Relaxed structures: Pnnm OsAs2(101) on P42/mnm TiO2(110)

1 cell of OsAs2(101) on 2 of TiO2(110), with [010] along [001]; the film is strained by +4.6% and −4.5% in the plane and +0.0% along its normal. The learned potential PET-MAD placed the film on the substrate, for up to three pairs of terminations. DFT then relaxed up to 6 Å on each side of the interface, with the rest of the substrate held and the rest of the film rigid, and the same atoms of each slab alone.

The interface (36 As, 48 O, 18 Os and 24 Ti atoms), relaxed in r2SCAN+rVV10:
126
Lattice="5.9148 0 0 0 6.4877 0 0 0 56" pbc="T T F"
O 0.01 6.484 6.84
O 2.968 6.484 6.84
Ti 1.497 0.003 7.902
Ti 4.454 0.003 7.902
O 1.484 2.026 7.968
O 4.441 2.026 7.968
O 1.485 4.46 7.974
O 4.442 4.46 7.974
Ti 0.004 3.245 8.295
Ti 2.961 3.245 8.295
O 0 0.003 9.378
O 2.958 0.003 9.378
O 0 3.242 10.092
O 2.957 3.242 10.092
Ti 0.012 6.487 11.23
Ti 2.969 6.487 11.23
O 1.478 1.298 11.339
O 4.436 1.298 11.339
O 1.478 5.187 11.339
O 4.435 5.187 11.339
Ti 1.478 3.243 11.451
Ti 4.436 3.243 11.451
O 0 3.244 12.627
O 2.957 3.244 12.627
O 0 0 13.331
O 2.957 0 13.331
Ti 1.479 0 14.601
Ti 4.436 0 14.601
O 1.479 1.974 14.601
O 4.436 1.974 14.601
Ti 0 3.244 14.601
Ti 2.957 3.244 14.601
O 1.479 4.514 14.601
O 4.436 4.514 14.601
O 0 0 15.87
O 2.957 0 15.87
O 0 3.244 16.575
O 2.957 3.244 16.575
Ti 0 0 17.845
Ti 2.957 0 17.845
O 1.479 1.27 17.845
O 4.436 1.27 17.845
Ti 1.479 3.244 17.845
Ti 4.436 3.244 17.845
O 1.479 5.218 17.845
O 4.436 5.218 17.845
O 0 3.244 19.114
O 2.957 3.244 19.114
O 0 0 19.818
O 2.957 0 19.818
Ti 4.445 0.025 21.042
Ti 1.442 0.028 21.059
O 1.476 1.962 21.06
O 4.443 1.959 21.099
Ti 0.006 3.252 21.075
Ti 2.947 3.264 21.113
O 1.483 4.515 21.083
O 4.436 4.515 21.117
O 2.934 0.024 22.364
O 0.016 6.473 22.374
O 0.075 3.189 23.054
O 2.918 3.198 23.059
Ti 4.487 3.218 24.198
Ti 2.999 6.466 24.174
O 4.391 5.185 24.258
O 4.447 1.225 24.365
Ti 0.035 6.451 24.351
O 1.475 1.209 24.542
Ti 1.482 3.215 24.49
O 1.52 5.22 24.486
O 3.046 3.169 25.586
O 5.869 3.301 25.568
As 5.063 6.057 26.995
As 3.532 2.756 27.355
Os 5.75 3.614 27.679
Os 2.88 0.396 27.816
As 0.647 1.323 28.024
As 2.019 4.59 28.07
As 4.992 4.494 29.797
As 3.558 1.232 29.915
Os 5.757 2.138 30.314
Os 2.775 5.362 30.305
As 2.012 3.037 30.749
As 0.583 6.271 30.721
As 4.991 2.99 32.494
As 3.556 6.228 32.492
Os 5.75 0.63 32.939
Os 2.793 3.874 32.937
As 2.03 1.526 33.373
As 0.603 4.777 33.375
As 4.991 1.443 35.136
As 3.556 4.681 35.134
Os 2.793 2.328 35.578
Os 5.75 5.571 35.581
As 0.603 3.231 36.017
As 2.03 6.468 36.014
As 3.556 3.135 37.776
As 4.991 6.384 37.778
Os 2.793 0.781 38.22
Os 5.75 4.024 38.223
As 0.603 1.684 38.658
As 2.03 4.921 38.656
As 3.556 1.588 40.417
As 4.991 4.837 40.419
Os 5.75 2.478 40.864
Os 2.793 5.722 40.862
As 0.603 0.137 41.3
As 2.03 3.374 41.298
As 3.556 0.041 43.059
As 4.991 3.291 43.061
Os 5.75 0.931 43.506
Os 2.793 4.176 43.504
As 2.03 1.828 43.939
As 0.603 5.078 43.942
As 4.984 1.733 45.714
As 3.561 4.975 45.714
Os 2.803 2.641 46.13
Os 5.742 5.883 46.132
As 2.033 0.293 46.561
As 0.597 3.539 46.561
As 4.974 0.182 48.527
As 3.563 3.426 48.529
Os 2.72 1.097 48.674
Os 5.817 4.34 48.671
As 0.607 2.053 49.172
As 2.016 5.294 49.178

The strained slab of Pnnm OsAs2(101) alone (36 As and 18 Os atoms), relaxed in r2SCAN+rVV10:
54
Lattice="5.9148 0 0 0 6.4877 0 0 0 35.84" pbc="T T F"
As 3.573 2.685 6.948
As 4.988 5.93 6.947
Os 2.886 0.396 7.467
Os 5.675 3.64 7.467
As 0.635 1.314 7.685
As 2.011 4.557 7.685
As 3.572 1.17 9.592
As 4.989 4.414 9.591
Os 5.776 2.046 10.012
Os 2.785 5.289 10.011
As 2.036 2.962 10.431
As 0.61 6.207 10.431
As 5.001 2.911 12.198
As 3.566 6.149 12.195
Os 5.76 0.551 12.643
Os 2.804 3.795 12.64
As 2.04 1.447 13.076
As 0.613 4.698 13.078
As 5.001 1.364 14.839
As 3.566 4.602 14.837
Os 2.804 2.249 15.282
Os 5.76 5.492 15.284
As 0.613 3.152 15.72
As 2.04 6.388 15.717
As 3.566 3.056 17.479
As 5.001 6.305 17.481
Os 2.804 0.702 17.923
Os 5.76 3.945 17.926
As 0.613 1.605 18.361
As 2.04 4.842 18.359
As 3.566 1.509 20.121
As 5.001 4.758 20.123
Os 5.76 2.399 20.568
Os 2.804 5.643 20.565
As 0.613 0.058 21.003
As 2.04 3.295 21.001
As 5.001 3.212 22.764
As 3.566 6.45 22.762
Os 5.76 0.852 23.209
Os 2.804 4.096 23.207
As 2.04 1.749 23.642
As 0.613 4.999 23.645
As 4.994 1.654 25.418
As 3.571 4.896 25.417
Os 2.813 2.562 25.833
Os 5.752 5.804 25.835
As 2.043 0.214 26.264
As 0.607 3.46 26.264
As 4.984 0.103 28.23
As 3.573 3.347 28.232
Os 2.73 1.018 28.377
Os 5.827 4.261 28.374
As 0.617 1.974 28.876
As 2.026 5.215 28.881
